Relaxed structures: Fm-3m CaF2(110) on Fm-3m CeO2(110)

1 cell of CaF2(110) on 1 of CeO2(110), with [1-10] along [1-10]; the film is strained by −0.1% and −0.1% in the plane and +0.1% along its normal. The learned potential PET-MAD placed the film on the substrate, for up to three pairs of terminations. DFT then relaxed up to 6 Å on each side of the interface, with the rest of the substrate held and the rest of the film rigid, and the same atoms of each slab alone.

The interface (10 Ca, 10 Ce, 20 F and 20 O atoms), relaxed in r2SCAN+rVV10:
60
Lattice="3.8341 0 0 0 5.4222 0 0 0 50.4" pbc="T T F"
O 0 1.415 6.973
O 3.826 3.987 6.977
Ce 1.918 2.706 7.102
Ce 0.001 5.419 8.737
O 1.92 1.36 8.848
O 1.917 4.057 8.849
O 0.001 1.354 10.765
Ce 1.918 2.711 10.809
O 3.833 4.06 10.764
Ce 0 0 12.673
O 1.917 1.355 12.673
O 1.917 4.067 12.673
O 0 1.355 14.59
Ce 1.917 2.711 14.59
O 0 4.067 14.59
Ce 0 0 16.507
O 1.917 1.355 16.507
O 1.917 4.067 16.507
O 0 1.355 18.424
Ce 1.917 2.711 18.424
O 0 4.067 18.424
Ce 0 0.001 20.322
O 1.917 1.358 20.337
O 1.917 4.068 20.338
O 0 1.353 22.252
Ce 1.918 2.713 22.29
O 0 4.072 22.253
Ce 3.832 0.003 24.089
O 1.918 1.326 24.15
O 1.918 4.104 24.151
Ca 1.918 2.714 26.085
F 0.001 1.349 26.151
F 0.001 4.078 26.151
Ca 0.001 0.003 28.078
F 1.918 1.357 28.05
F 1.918 4.069 28.051
F 0.001 1.359 29.974
Ca 1.918 2.713 29.964
F 0.001 4.067 29.974
Ca 0.002 0.001 31.886
F 1.919 1.357 31.886
F 1.919 4.068 31.886
F 0.002 1.357 33.806
Ca 1.919 2.712 33.806
F 0.002 4.068 33.806
Ca 0.002 0.001 35.726
F 1.919 1.357 35.726
F 1.919 4.068 35.726
F 0.002 1.357 37.646
Ca 1.919 2.712 37.646
F 0.002 4.068 37.646
Ca 0.002 0 39.542
F 1.92 1.358 39.577
F 1.92 4.064 39.578
F 0.004 1.363 41.462
F 0.004 4.059 41.462
Ca 1.92 2.711 41.565
Ca 0.004 5.421 43.239
F 1.922 1.285 43.419
F 1.921 4.134 43.426

The strained slab of Fm-3m CaF2(110) alone (10 Ca and 20 F atoms), relaxed in r2SCAN+rVV10:
30
Lattice="3.8341 0 0 0 5.4222 0 0 0 30.72" pbc="T T F"
F 0.004 1.425 6.721
F 0.004 4.009 6.723
Ca 1.921 2.717 6.887
Ca 0.004 0.006 8.571
F 1.921 1.356 8.67
F 1.921 4.079 8.67
F 0.003 1.36 10.556
Ca 1.92 2.718 10.589
F 0.003 4.075 10.556
Ca 0.003 0.007 12.48
F 1.92 1.362 12.48
F 1.92 4.074 12.48
F 0.003 1.362 14.4
Ca 1.92 2.718 14.4
F 0.003 4.074 14.4
Ca 0.003 0.007 16.32
F 1.92 1.362 16.32
F 1.92 4.074 16.32
F 0.003 1.362 18.24
Ca 1.92 2.718 18.24
F 0.003 4.074 18.24
Ca 0.004 0.006 20.136
F 1.921 1.363 20.171
F 1.921 4.07 20.172
F 0.005 1.369 22.056
F 0.005 4.065 22.056
Ca 1.921 2.716 22.159
Ca 0.006 0.005 23.833
F 1.923 1.291 24.013
F 1.923 4.14 24.02
